Relaxed surfaces of Ni3BaIr2O12 (P-3)

Miller indices refer to the conventional cell with roughly a = 5.0 Å, c = 10.4 Å. A slab's termination, or an adsorbate's site, needn't be the most stable one. Unless it was free, the lattice is the bulk crystal's, which may come from another functional.

A (01-12) slab (8 Ba, 16 Ir, 24 Ni and 96 O atoms), relaxed in r2SCAN:
144
Lattice="4.9657 0 0 0 26.3077 0 0 0 30.6822" pbc="T T F"
O 0.526 2.658 7.947
O 0.526 15.813 7.947
O 3.241 3.119 9.112
O 3.241 16.273 9.111
O 4.493 0.463 9.338
O 4.493 13.617 9.337
Ir 4.891 2.211 9.51
Ir 4.891 15.365 9.509
O 1.231 9 9.664
O 1.231 22.154 9.663
O 3.667 9.688 10.112
O 3.667 22.842 10.112
O 0.791 3.968 10.18
O 0.791 17.122 10.179
O 1.541 1.591 10.429
Ni 2.663 8.214 10.358
Ba 2.479 12.216 10.377
O 1.541 14.745 10.427
Ni 2.663 21.368 10.358
Ba 2.479 25.37 10.377
O 4.241 7.304 10.727
O 4.241 20.458 10.727
Ni 2.431 3.169 10.758
Ni 4.863 5.467 10.845
Ni 2.431 16.323 10.757
Ni 4.863 18.621 10.845
O 3.974 2.311 11.226
O 3.12 4.881 11.207
Ir 0.117 9.013 11.214
O 3.974 15.466 11.225
O 3.12 18.035 11.206
Ir 0.117 22.167 11.214
O 0.652 10.798 11.629
O 0.652 23.952 11.629
O 1.703 8.17 11.937
O 1.703 21.324 11.937
O 0.793 5.778 12.452
O 0.793 18.932 12.451
O 1.924 3.205 12.56
O 1.924 16.358 12.56
O 3.501 11.866 12.789
O 3.501 25.02 12.79
O 4.165 9.259 12.919
O 4.165 22.413 12.919
Ir 2.451 4.967 13.039
Ir 2.451 18.121 13.038
Ni 0.022 10.924 13.347
Ni 0.022 24.078 13.347
O 3.344 6.651 13.448
O 3.344 19.804 13.447
O 0.954 12.494 13.514
O 0.954 25.648 13.514
Ba 4.931 1.821 13.603
Ba 4.931 14.975 13.602
Ni 2.493 8.402 13.765
Ni 2.493 21.556 13.765
O 4.029 4.337 13.897
O 4.029 17.491 13.896
O 1.624 10.169 14.048
O 1.624 23.323 14.048
Ni 4.948 5.913 14.141
Ni 4.948 19.067 14.141
Ir 2.498 11.842 14.44
Ir 2.498 24.996 14.44
O 0.786 7.595 14.504
O 0.786 20.748 14.504
O 1.465 4.95 14.663
O 1.465 18.104 14.663
O 3.035 0.491 14.802
O 3.035 13.645 14.801
O 4.161 11.092 15.066
O 4.161 24.245 15.066
O 3.288 8.592 15.616
O 3.288 21.746 15.616
O 4.414 6.038 15.881
O 4.414 19.192 15.881
O 1.018 1.58 16.02
O 1.017 14.734 16.019
Ir 4.95 7.842 16.242
O 1.697 12.089 16.178
Ir 4.95 20.996 16.242
O 1.697 25.243 16.179
Ni 2.501 0.616 16.542
Ni 2.501 13.77 16.541
O 0.859 9.515 16.634
O 0.859 22.668 16.634
O 3.419 2.193 16.786
O 3.419 15.347 16.785
Ni 4.955 11.282 16.917
Ni 4.955 24.435 16.918
Ba 2.518 4.709 17.08
Ba 2.518 17.863 17.079
O 1.529 7.19 17.168
O 4.105 13.033 17.235
O 1.529 20.344 17.168
O 4.105 26.187 17.235
Ni 2.461 8.76 17.336
Ni 2.461 21.914 17.335
Ir 0.032 1.563 17.644
Ir 0.032 14.717 17.644
O 3.284 10.425 17.764
O 3.284 23.579 17.764
O 3.948 7.817 17.893
O 3.948 20.971 17.893
O 0.559 3.325 18.122
O 0.559 16.479 18.122
O 1.69 0.752 18.231
O 1.69 13.906 18.231
O 0.779 11.514 18.745
O 0.779 24.667 18.745
O 1.831 8.885 19.053
O 1.831 22.039 19.053
O 4.329 1.648 19.476
O 3.475 4.218 19.457
Ir 2.366 10.671 19.468
O 4.329 14.802 19.475
O 3.475 17.372 19.456
Ir 2.366 23.824 19.468
Ni 2.586 1.063 19.837
Ni 2.585 14.217 19.837
Ni 0.052 3.36 19.925
Ni 0.052 16.514 19.924
O 3.208 12.379 19.955
O 3.208 25.533 19.955
O 0.942 4.939 20.255
Ba 0.004 7.467 20.305
Ni 4.786 11.47 20.324
O 0.942 18.093 20.253
Ba 0.004 20.621 20.305
Ni 4.786 24.624 20.324
O 1.692 2.561 20.503
O 1.692 15.715 20.502
O 3.781 9.995 20.57
O 3.781 23.149 20.57
O 1.252 10.683 21.019
O 1.252 23.837 21.019
Ir 2.558 4.319 21.173
Ir 2.558 17.473 21.172
O 2.956 6.066 21.345
O 2.955 19.221 21.344
O 4.208 3.411 21.571
O 4.207 16.565 21.57
O 1.957 3.871 22.736
O 1.957 17.026 22.735

A (0001) slab (4 Ba, 8 Ir, 12 Ni and 48 O atoms, net moment 4 μB), relaxed in r2SCAN:
72
Lattice="4.9657 0 0 0 8.6009 0 0 0 35.7046" pbc="T T F"
Ni 4.934 8.595 8.418
O 4.108 1.557 8.896
O 4.343 4.245 8.924
O 4.003 7.109 8.869
O 1.731 8.596 8.905
O 1.55 2.77 8.95
O 1.526 5.991 8.952
Ir 4.959 5.668 9.928
Ir 2.463 1.487 9.965
Ni 0.001 2.863 9.964
Ni 2.464 7.201 9.97
O 3.101 0.001 10.996
O 0.896 1.624 11.025
O 3.447 2.716 11.03
O 0.577 4.228 11.038
O 3.489 6.053 11.011
O 1.005 6.986 11.042
Ba 2.496 4.344 12.881
Ba 4.964 8.559 12.881
O 1.958 0.041 14.685
O 3.965 1.672 14.682
O 1.55 2.6 14.681
O 4.441 4.339 14.682
O 1.465 5.982 14.686
O 4.01 6.879 14.683
Ni 2.49 1.438 15.743
Ni 4.961 5.733 15.749
Ir 0.007 2.867 15.788
Ir 2.478 7.171 15.797
O 3.294 0.032 16.755
O 0.871 1.438 16.755
O 3.3 2.835 16.754
O 0.809 4.332 16.758
O 3.342 5.735 16.758
O 0.806 7.139 16.759
Ni 0 0.003 17.853
Ni 2.482 4.298 17.852
O 1.612 2.862 18.95
O 4.154 4.268 18.949
O 1.677 5.762 18.946
O 4.107 7.167 18.946
O 1.674 8.569 18.947
O 4.148 1.465 18.95
Ir 2.475 1.434 19.916
Ir 0.005 5.731 19.908
Ni 4.958 2.863 19.962
Ni 2.488 7.168 19.956
O 0.933 1.7 21.024
O 3.484 2.628 21.023
O 0.525 4.26 21.02
O 3.438 6.023 21.021
O 1.018 6.92 21.019
O 3.007 8.563 21.023
Ba 2.485 4.343 22.824
Ba 4.952 8.558 22.824
O 1.906 0.073 24.667
O 4.002 1.584 24.674
O 1.587 2.676 24.68
O 4.347 4.3 24.709
O 1.478 5.916 24.662
O 3.96 6.848 24.693
Ni 2.482 1.437 25.74
Ir 0.019 2.814 25.739
Ni 0.019 5.701 25.735
Ir 2.49 7.234 25.777
O 3.106 0.055 26.781
O 0.933 1.53 26.754
O 3.341 2.743 26.809
O 0.752 4.305 26.8
O 3.446 5.792 26.836
O 0.957 6.91 26.753
Ni 2.515 4.306 27.287

A (10-12) slab (8 Ba, 16 Ir, 24 Ni and 96 O atoms), relaxed in r2SCAN:
144
Lattice="4.9657 0 0 0 26.3077 0 0 0 29.7617" pbc="T T F"
O 4.474 7.769 7.893
O 4.474 20.924 7.893
O 3.998 12.785 8.6
O 3.998 25.939 8.6
O 1.591 6.841 9.175
O 1.591 19.995 9.175
Ni 2.519 0.343 9.303
Ni 2.519 13.497 9.302
O 1.568 11.928 9.512
O 1.568 25.082 9.512
Ir 0.03 7.86 9.559
O 0.774 9.501 9.554
Ir 0.03 21.015 9.559
O 0.775 22.655 9.554
O 1.068 1.273 9.842
O 1.068 14.426 9.842
O 4.033 6.251 10.026
O 4.033 19.406 10.026
Ba 4.963 3.814 10.182
Ni 2.411 10.26 10.221
Ir 0.006 12.833 10.222
Ba 4.963 16.968 10.182
Ni 2.411 23.415 10.221
Ir 0.006 25.987 10.222
O 3.269 8.557 10.327
O 3.269 21.712 10.327
O 3.56 1.018 10.605
O 3.559 14.171 10.605
Ni 2.477 6.902 10.763
O 4.021 11.221 10.832
Ni 2.477 20.056 10.763
O 4.021 24.375 10.832
O 1.971 5.149 11.124
O 1.972 18.303 11.124
O 0.849 7.605 11.399
O 0.849 20.759 11.4
O 1.547 10.223 11.918
O 1.547 23.377 11.918
O 0.529 12.755 12.065
O 0.529 25.909 12.065
O 4.009 4.025 12.466
O 3.262 6.746 12.53
Ni 4.914 11.045 12.514
O 4.009 17.179 12.466
O 3.262 19.9 12.53
Ni 4.914 24.199 12.514
O 4.113 9.364 12.903
O 4.113 22.518 12.904
Ir 2.471 5.064 12.987
Ir 2.471 18.218 12.987
O 1.458 3.429 13.111
O 1.458 16.583 13.111
Ba 2.519 0.991 13.179
Ni 0.001 7.544 13.212
Ba 2.519 14.145 13.179
Ni 0.001 20.698 13.212
O 3.444 11.692 13.394
O 3.444 24.846 13.394
O 0.799 5.756 13.636
Ir 2.448 10.062 13.595
O 0.799 18.91 13.636
Ir 2.448 23.216 13.596
Ni 4.963 4.066 14.023
O 1.662 8.357 14.027
Ni 4.963 17.22 14.022
O 1.662 21.511 14.027
O 0.897 11.08 14.095
O 0.897 24.234 14.095
O 4.461 2.331 14.343
O 4.461 15.485 14.343
O 3.333 4.813 14.698
O 3.333 17.967 14.698
O 4.116 7.435 15.063
O 4.116 20.589 15.064
O 2.987 9.917 15.418
O 2.987 23.071 15.419
O 1.586 1.168 15.667
O 0.821 3.891 15.735
Ni 2.485 8.182 15.739
O 1.586 14.322 15.666
O 0.821 17.045 15.735
Ni 2.485 21.336 15.739
O 1.684 6.492 16.126
O 1.684 19.646 16.126
Ir 0.035 2.186 16.166
Ir 0.035 15.34 16.166
O 4.004 0.556 16.368
O 4.004 13.71 16.367
Ni 2.482 4.704 16.55
Ni 2.482 17.857 16.55
Ba 4.929 11.256 16.583
Ba 4.93 24.41 16.583
O 1.025 8.819 16.65
O 1.025 21.972 16.651
Ir 0.011 7.184 16.774
Ir 0.011 20.338 16.774
O 3.336 2.884 16.858
O 3.336 16.038 16.858
Ni 2.535 1.203 17.248
O 4.186 5.502 17.231
Ni 2.535 14.356 17.247
O 4.186 18.656 17.231
O 3.44 8.223 17.296
O 3.44 21.377 17.296
O 1.954 12.646 17.697
O 1.954 25.8 17.697
O 0.936 2.025 17.844
O 0.935 15.179 17.844
O 1.634 4.643 18.362
O 1.634 17.796 18.362
O 0.511 7.099 18.637
O 0.511 20.253 18.638
O 3.428 1.027 18.93
O 3.428 14.18 18.929
Ni 0.006 5.346 18.999
Ni 0.005 18.499 18.999
O 3.889 11.23 19.156
O 3.889 24.385 19.156
O 4.18 3.69 19.435
O 4.18 16.844 19.435
Ni 0.072 1.988 19.541
Ir 2.477 12.568 19.539
Ni 0.071 15.141 19.541
Ir 2.477 25.722 19.54
Ba 2.486 8.434 19.579
Ba 2.486 21.587 19.579
O 3.416 5.996 19.736
O 3.416 19.15 19.736
O 1.415 10.975 19.919
O 1.415 24.13 19.92
O 0.915 0.32 20.25
O 1.708 2.747 20.208
Ir 2.453 4.388 20.203
O 0.914 13.473 20.249
O 1.708 15.901 20.208
Ir 2.453 17.541 20.202
Ni 4.93 11.905 20.459
Ni 4.93 25.059 20.459
O 0.892 5.407 20.587
O 0.892 18.56 20.587
O 3.451 12.616 21.161
O 3.451 25.771 21.162
O 2.975 4.479 21.869
O 2.975 17.632 21.869

A (10-10) slab (6 Ba, 12 Ir, 18 Ni and 72 O atoms), relaxed in r2SCAN:
108
Lattice="4.9657 0 0 0 19.9046 0 0 0 30.1348" pbc="T T F"
O 4.038 0.874 8.129
O 1.091 2.921 8.112
O 4.038 10.826 8.129
O 1.091 12.872 8.112
Ni 2.542 1.887 8.216
Ni 2.542 11.839 8.216
O 3.558 3.189 8.931
O 3.558 13.141 8.931
O 1.601 0.829 9.381
Ir 0.01 1.964 9.355
O 1.602 10.781 9.381
Ir 0.011 11.916 9.355
Ba 2.448 4.922 10.682
Ba 2.448 14.874 10.682
O 0.595 3.082 10.808
O 4.596 6.531 10.835
O 0.595 13.034 10.808
O 4.596 16.484 10.835
O 4.08 1.09 10.867
O 0.849 8.933 10.929
O 4.08 11.042 10.867
O 0.849 18.886 10.929
Ni 2.424 0.053 10.982
Ni 2.424 10.005 10.982
Ir 0.066 7.779 12.076
Ir 0.066 17.731 12.076
Ni 4.928 2.107 12.235
O 3.32 8.776 12.167
Ni 4.928 12.059 12.235
O 3.32 18.728 12.167
O 1.555 1.084 12.331
O 1.555 11.036 12.331
O 3.445 3.183 12.428
O 1.647 6.72 12.42
O 3.445 13.135 12.428
O 1.647 16.672 12.42
O 0.906 3.185 13.381
O 4.035 6.809 13.409
O 0.906 13.137 13.38
O 4.035 16.762 13.409
O 4.119 1.122 13.635
Ni 2.522 7.815 13.584
O 0.852 8.747 13.595
O 4.119 11.074 13.635
Ni 2.522 17.767 13.584
O 0.852 18.699 13.595
Ir 2.459 2.106 13.688
Ir 2.459 12.058 13.688
O 1.995 6.738 14.993
O 3.285 8.849 15.001
O 1.995 16.691 14.993
O 3.285 18.801 15.001
Ni 0 0 15.067
O 1.681 1.104 15.134
O 2.971 3.214 15.142
Ba 0 4.976 15.067
Ni 0 9.952 15.067
O 1.681 11.056 15.134
O 2.971 13.166 15.142
Ba 0 14.928 15.067
Ir 2.507 7.847 16.447
Ir 2.507 17.799 16.447
O 4.114 1.206 16.539
O 0.847 8.83 16.5
O 4.114 11.158 16.539
O 0.847 18.782 16.5
Ni 2.443 2.138 16.551
Ni 2.443 12.09 16.551
O 0.931 3.143 16.726
O 0.931 13.095 16.726
O 4.059 6.767 16.754
O 4.059 16.72 16.754
O 3.319 3.233 17.715
O 1.52 6.77 17.706
O 3.319 13.185 17.715
O 1.52 16.722 17.706
O 3.411 8.868 17.803
O 3.411 18.82 17.803
Ni 0.038 7.846 17.9
Ni 0.038 17.798 17.9
O 1.645 1.176 17.968
O 1.645 11.129 17.968
Ir 4.9 2.174 18.059
Ir 4.9 12.126 18.059
O 4.117 1.019 19.206
Ni 2.541 9.9 19.153
O 4.117 10.971 19.206
Ni 2.542 19.852 19.153
O 0.37 3.421 19.3
O 4.371 6.87 19.327
O 0.886 8.862 19.267
O 0.37 13.373 19.3
O 4.371 16.822 19.327
O 0.886 18.814 19.267
Ba 2.517 5.031 19.453
Ba 2.517 14.983 19.453
Ir 4.955 7.989 20.78
O 3.364 9.123 20.754
Ir 4.955 17.941 20.78
O 3.364 19.075 20.754
O 1.407 6.764 21.204
O 1.408 16.716 21.204
Ni 2.424 8.066 21.919
Ni 2.424 18.018 21.919
O 3.874 7.032 22.023
O 0.928 9.078 22.006
O 3.874 16.984 22.023
O 0.928 19.03 22.006
